Relaxed surfaces of GdBi17Te17Se18S (Cm)

Miller indices refer to the conventional cell with roughly a = 15.7 Å, b = 12.9 Å, c = 17.8 Å, beta = 105.4°. A slab's termination, or an adsorbate's site, needn't be the most stable one. Unless it was free, the lattice is the bulk crystal's, which may come from another functional.

A (10-1) slab (34 Bi, 2 Gd, 2 S, 36 Se and 34 Te atoms, net moment 14 μB), relaxed in r2SCAN+rVV10 with the first 42 atoms held:
108
Lattice="12.9742 0 0 0 20.112 0 0 0 30.5504" pbc="T T F"
Se 2.175 4.971 12.904
Se 6.487 4.991 12.885
Se 10.8 4.971 12.904
Se 2.17 15.929 13.831
Se 6.487 15.912 13.792
Se 10.804 15.929 13.831
Te 0 19.44 14.133
Te 4.317 19.373 14.206
Te 8.658 19.373 14.206
Te 2.106 9.479 14.342
Te 10.868 9.479 14.342
Bi 2.152 2.702 14.383
Bi 6.487 2.67 14.361
Bi 10.823 2.702 14.383
Te 6.487 9.247 14.412
Bi 0 6.163 14.46
Bi 4.323 6.186 14.503
Bi 8.652 6.186 14.503
Se 4.347 12.773 14.803
Se 8.627 12.773 14.803
S 0 12.667 14.984
Se 0 3.928 15.99
Se 4.337 3.919 15.979
Se 8.637 3.919 15.979
Se 6.487 7.306 16.209
Bi 4.313 10.512 16.283
Bi 8.662 10.512 16.283
Bi 2.058 13.872 16.348
Bi 10.916 13.872 16.348
Te 2.095 7.499 16.426
Te 10.879 7.499 16.426
Gd 0 10.337 16.537
Bi 6.487 14.002 16.458
Te 0 17.633 16.932
Te 4.362 17.697 16.939
Te 8.612 17.697 16.939
Se 2.15 1.029 17.317
Se 10.824 1.029 17.317
Se 6.487 0.953 17.369
Se 2.164 11.673 17.929
Se 6.487 11.719 17.905
Se 10.81 11.673 17.929
Te 4.376 5.273 7.48
Te 8.598 5.273 7.48
Se 2.194 8.707 8.022
Se 10.78 8.707 8.022
S 6.487 8.471 8.233
Bi 2.447 6.331 9.507
Bi 10.527 6.331 9.507
Bi 4.45 9.711 9.476
Bi 8.525 9.711 9.476
Gd 6.487 6.04 9.713
Bi 0 9.673 9.677
Te 4.352 3.738 9.774
Te 8.622 3.738 9.774
Te 6.487 13.308 10.332
Te 2.116 13.392 10.358
Te 10.858 13.392 10.358
Se 4.333 16.884 10.637
Se 8.641 16.884 10.637
Se 0 16.78 10.711
Se 0 7.435 11.093
Se 4.304 7.548 11.122
Se 8.67 7.548 11.122
Te 2.261 10.918 11.606
Te 10.714 10.918 11.606
Te 6.487 10.867 11.659
Bi 4.32 14.655 12.156
Bi 8.654 14.655 12.156
Bi 2.157 18.072 12.245
Bi 10.818 18.072 12.245
Bi 0 14.576 12.309
Bi 6.487 18.11 12.287
Te 0 1.532 12.425
Te 4.321 1.455 12.441
Te 8.653 1.455 12.441
Te 0 15.222 18.333
Te 4.26 15.271 18.307
Te 8.714 15.271 18.307
Bi 2.167 18.921 18.835
Bi 10.807 18.921 18.835
Bi 6.487 18.864 18.91
Bi 0 2.213 18.976
Bi 4.332 2.198 18.974
Bi 8.642 2.198 18.974
Te 6.487 5.642 19.03
Te 2.185 5.643 19.055
Te 10.789 5.643 19.055
Se 4.341 9.035 19.51
Se 8.633 9.035 19.51
Se 0 9.046 19.553
Se 0 0.009 20.487
Se 4.309 0.013 20.512
Se 8.665 0.013 20.512
Te 6.487 3.523 20.849
Te 2.162 3.515 20.902
Te 10.812 3.515 20.902
Bi 6.487 10.06 20.851
Bi 4.306 6.748 21.004
Bi 8.668 6.748 21.004
Bi 0 6.597 21.111
Bi 1.91 10.279 21.146
Bi 11.065 10.279 21.146
Te 0 12.921 21.187
Se 2.12 7.896 22.57
Se 10.854 7.896 22.57
Se 6.487 8.06 22.6
Se 0 11.107 23.059

A (10-1) slab (34 Bi, 2 Gd, 2 S, 36 Se and 34 Te atoms, net moment 12 μB), relaxed in r2SCAN+rVV10 with the first 42 atoms held:
108
Lattice="12.9742 0 0 0 20.112 0 0 0 30.0381" pbc="T T F"
Se 2.14 8.554 12.213
Se 10.835 8.554 12.213
S 6.487 8.448 12.394
Se 2.15 19.812 13.389
Se 6.487 19.821 13.4
Se 10.824 19.812 13.389
Se 0 3.087 13.619
Bi 2.174 6.293 13.693
Bi 10.8 6.293 13.693
Te 4.392 3.279 13.836
Te 8.582 3.279 13.836
Bi 4.429 9.653 13.758
Bi 8.545 9.653 13.758
Gd 6.487 6.118 13.947
Bi 0 9.782 13.868
Te 6.487 13.414 14.342
Te 2.125 13.477 14.349
Te 10.849 13.477 14.349
Se 4.337 16.922 14.727
Se 8.638 16.922 14.727
Se 0 16.846 14.779
Se 0 7.5 15.315
Se 4.323 7.454 15.339
Se 8.652 7.454 15.339
Te 2.236 11.006 15.696
Te 6.487 10.976 15.731
Te 10.739 11.006 15.696
Bi 4.326 14.676 16.242
Bi 8.648 14.676 16.242
Bi 2.154 18.135 16.316
Bi 10.82 18.135 16.316
Bi 0 14.624 16.381
Bi 6.487 18.158 16.35
Te 4.316 1.507 16.508
Te 8.659 1.507 16.508
Te 0 1.565 16.471
Se 6.487 4.991 16.947
Se 2.175 4.971 16.966
Se 10.8 4.971 16.966
Se 2.17 15.929 17.893
Se 6.487 15.912 17.854
Se 10.804 15.929 17.893
Te 0 9.256 8.175
Se 2.087 12.991 8.304
Se 6.487 13.009 8.291
Se 10.888 12.991 8.304
Te 0 6.622 9.055
Te 2.154 17.451 9.699
Te 10.82 17.451 9.699
Bi 4.26 14.295 9.846
Bi 8.715 14.295 9.846
Te 6.487 17.48 9.769
Bi 1.989 10.829 9.88
Bi 10.985 10.829 9.88
Bi 0 14.489 9.895
Bi 6.487 10.983 10.015
Se 0 0.84 10.27
Se 4.313 0.839 10.262
Se 8.661 0.839 10.262
Se 0 12.026 11.417
Se 4.427 12.045 11.45
Se 8.547 12.045 11.45
Te 0 5.247 11.624
Bi 0 18.618 11.638
Te 6.487 15.455 11.675
Bi 4.282 18.702 11.712
Bi 8.692 18.702 11.712
Bi 6.487 1.909 11.843
Te 4.36 5.186 11.775
Te 8.615 5.186 11.775
Te 2.175 15.32 11.903
Te 10.799 15.32 11.903
Bi 2.064 1.999 11.972
Bi 10.91 1.999 11.972
Te 2.138 9.268 18.187
Te 10.836 9.268 18.187
Te 0 19.463 18.22
Te 4.357 19.404 18.286
Te 8.617 19.404 18.286
Bi 2.145 2.721 18.44
Bi 6.487 2.709 18.426
Bi 10.83 2.721 18.44
Te 6.487 9.261 18.383
Bi 0 6.132 18.632
Bi 4.286 6.148 18.597
Bi 8.688 6.148 18.597
Se 4.137 12.6 18.756
Se 8.838 12.6 18.756
S 0 12.59 18.889
Se 0 3.883 20.098
Se 4.35 3.913 20.067
Se 8.624 3.913 20.067
Se 6.487 7.397 20.219
Bi 4.213 10.242 20.249
Bi 8.761 10.242 20.249
Gd 0 10.218 20.288
Bi 2.15 13.626 20.274
Bi 10.824 13.626 20.274
Bi 6.487 13.743 20.424
Te 2.076 7.489 20.62
Te 10.899 7.489 20.62
Te 5.053 17.579 21.166
Te 7.921 17.579 21.166
Se 6.487 11.475 21.829
Se 2.109 11.467 21.886
Se 10.865 11.467 21.886
Te 4.48 15.138 22.249
Te 8.494 15.138 22.249

A (110) slab (34 Bi, 2 Gd, 2 S, 36 Se and 34 Te atoms, net moment 14 μB), relaxed in r2SCAN+rVV10 with the first 36 atoms held:
108
Lattice="10.2045 0 0 3.8452 17.2761 0 0 0 32.892" pbc="T T F"
Se 10.575 16.125 14.243
Te 3.642 1.614 14.493
Se 8.963 10.475 14.521
Bi 6.783 1.541 14.56
Se 7.645 4.676 14.571
Se 6.046 13.236 14.647
Bi 13.494 15.959 14.598
Te 4.617 7.49 14.772
Te 6.414 15.849 14.825
Bi 10.61 4.441 14.884
Bi 11.896 10.229 14.899
Bi 7.751 7.357 14.961
Bi 8.997 13.136 15.008
Se 9.7 1.338 15.096
Te 3.54 4.354 15.09
Te 4.815 10.284 15.127
Se 10.675 7.11 15.341
Se 11.907 12.898 15.357
Se 13.32 15.564 17.535
Te 6.355 1.058 17.72
Se 10.422 4.077 17.821
Se 11.709 9.861 17.822
Bi 6.054 15.343 17.898
Bi 9.474 0.944 18.031
Te 7.341 6.783 18.046
Bi 3.153 3.829 18.163
Bi 4.427 9.62 18.164
Te 8.617 12.626 18.167
Te 9.149 15.451 18.233
Se 2.216 0.733 18.343
Bi 10.473 6.741 18.275
Bi 11.782 12.533 18.259
Te 6.282 3.781 18.434
Te 7.559 9.606 18.389
Se 3.205 6.502 18.605
Se 4.467 12.282 18.657
Te 8.38 2.891 7.61
Se 1.294 0.139 7.75
Se 2.186 5.913 7.962
Se 3.464 11.693 7.989
Te 9.251 8.604 8.21
Bi 1.111 2.728 8.275
Bi 7.873 17.185 8.251
Te 7.305 0.083 8.378
Bi 4.92 5.701 8.498
Bi 6.191 11.446 8.536
Te 9.508 11.403 8.498
Se 4.232 2.59 8.573
Te 8.241 5.509 8.576
Bi 1.979 8.484 8.57
Bi 3.344 14.26 8.587
Te 10.533 14.568 8.587
Se 5.19 8.372 8.844
Se 6.414 14.133 8.896
Se 7.797 16.827 10.986
Te 0.967 2.378 11.241
Se 4.814 5.387 11.244
Se 6.189 11.164 11.269
Gd 10.689 16.305 11.275
Bi 4.266 2.26 11.442
Te 1.914 8.13 11.521
Bi 9.241 10.868 11.454
Te 3.139 13.969 11.528
Bi 7.84 4.933 11.57
Te 13.792 16.768 11.603
Bi 5.154 8.107 11.692
Bi 6.389 13.899 11.746
S 6.885 1.808 11.813
Te 10.906 5.092 11.81
Te 12.28 10.919 11.825
Se 7.958 7.636 12.023
Se 9.234 13.552 12.111
Se 5.829 14.881 20.781
Te 9.198 0.302 21.093
Se 2.879 3.421 21.103
Se 4.183 9.221 21.076
Gd 8.638 14.353 21.182
Te 10.103 6.059 21.316
Te 11.247 11.921 21.316
Bi 2.11 0.238 21.384
Bi 7.018 8.847 21.438
Te 11.794 14.702 21.41
Bi 5.695 2.933 21.497
Te 8.921 3.02 21.617
Bi 2.979 6.079 21.674
Te 10.214 8.838 21.686
Bi 4.21 11.875 21.71
S 8.788 17.156 21.737
Se 5.997 5.704 21.86
Se 7.203 11.608 21.882
Se 8.592 14.22 24.012
Se 5.613 2.801 24.33
Se 6.888 8.633 24.274
Bi 11.736 14.236 24.339
Bi 8.758 16.904 24.322
Te 5.447 17.008 24.347
Se 3.973 11.357 24.444
Bi 8.854 2.62 24.571
Bi 5.997 5.471 24.601
Te 2.629 5.592 24.635
Bi 10.092 8.448 24.634
Bi 7.216 11.298 24.64
Te 4.441 13.918 24.811
Te 1.563 2.442 25.035
Te 2.797 8.363 25.043
Se 11.489 16.78 24.992
Se 8.708 5.226 25.093
Se 9.896 11.045 25.137

A (11-2) slab (34 Bi, 2 Gd, 2 S, 36 Se and 34 Te atoms, net moment 14 μB), relaxed in r2SCAN+rVV10 with the first 48 atoms held:
108
Lattice="10.2045 0 0 -0.0681 23.9336 0 0 0 29.7886" pbc="T T F"
Te 3.642 12.721 12.235
Bi 6.783 12.734 12.333
Te 6.728 5.127 12.37
Te 9.938 9.078 12.39
Te 10.101 20.944 12.38
Bi 10.007 1.075 12.484
Bi 9.893 5.149 12.498
Bi 3.153 17 12.498
Bi 3.055 21.084 12.522
Te 2.927 1.294 12.568
Gd 6.814 8.648 12.598
Te 6.282 17.195 12.692
Se 9.7 13.06 12.804
Se 2.579 5.334 12.931
Se 5.96 21.177 12.992
Se 9.82 3.271 14.448
Se 6.73 10.944 14.368
Te 6.355 15.059 14.526
Se 2.929 19.221 14.489
Te 9.391 7.405 14.665
Bi 9.649 11.141 14.706
Te 2.66 23.348 14.665
Bi 2.538 3.415 14.841
Bi 9.474 15.251 14.797
Bi 2.4 7.519 14.89
Te 2.569 11.266 14.925
Bi 5.794 23.427 14.882
Te 5.67 3.593 14.981
Bi 5.834 19.31 14.992
Te 8.983 19.507 15.02
Se 2.216 15.387 15.148
Se 5.324 7.697 15.271
Se 8.719 23.599 15.301
Se 9.475 13.333 16.701
Se 2.384 5.623 16.818
Se 5.688 21.582 16.866
Se 2.2 9.634 16.974
Te 9.197 17.491 16.975
Te 5.453 1.706 17.109
Bi 2.209 13.506 17.088
Bi 5.321 5.747 17.211
Te 5.304 13.843 17.19
Bi 2.21 17.552 17.185
Bi 8.654 21.706 17.238
Bi 8.584 1.87 17.273
Bi 5.152 9.874 17.262
Te 8.431 5.955 17.36
Te 1.583 21.826 17.426
Te 4.778 4.086 7.93
Te 0.905 12.337 7.914
Bi 1.431 8.268 8.026
Se 4.156 8.252 8.019
Te 8.089 20.422 7.969
Bi 7.919 16.344 8.06
Se 0.437 16.465 8.149
Bi 4.596 0.382 8.163
Se 7.329 0.558 8.248
Se 1.281 6.178 9.552
Se 7.733 14.274 9.603
Se 4.457 22.214 9.673
Se 4.129 2.494 9.86
Te 7.342 18.585 9.904
Bi 4.132 6.332 9.975
Te 1.064 10.495 9.953
Te 7.261 6.763 10.135
Bi 4.32 10.529 10.142
Bi 0.404 14.464 10.054
Bi 7.309 22.471 10.149
Bi 7.153 2.765 10.236
Bi 0.303 18.73 10.249
Te 3.57 14.77 10.341
Te 0.227 22.861 10.316
Se 10.011 2.954 10.515
Se 3.206 18.866 10.53
S 6.918 10.58 10.641
Se 3.981 8.601 11.962
Se 7.108 0.826 12.124
Se 0.236 16.777 12.09
Se 8.05 10.072 17.644
Se 1.275 2.035 17.668
S 4.916 17.916 17.662
Se 2.053 15.673 19.136
Se 5.122 7.967 19.186
Se 8.445 23.93 19.223
Te 1.503 19.741 19.295
Te 8.107 4.047 19.431
Te 4.666 12.091 19.378
Bi 1.192 0.111 19.548
Bi 7.998 8.124 19.529
Bi 7.854 12.313 19.517
Gd 4.88 15.985 19.471
Bi 4.612 20.147 19.544
Bi 1.055 4.369 19.624
Te 0.956 8.4 19.722
Te 8.052 16.256 19.703
Te 4.347 0.343 19.813
Se 3.905 4.611 20.101
Se 0.439 12.606 20.067
Se 7.441 20.573 20.133
Se 7.823 10.415 21.533
Se 4.657 18.154 21.467
Se 1.042 2.441 21.587
Bi 0.331 10.547 21.648
Te 6.854 14.584 21.584
Bi 7.388 18.415 21.57
Te 3.73 22.282 21.633
Bi 3.761 2.569 21.689
Te 0.355 6.558 21.692
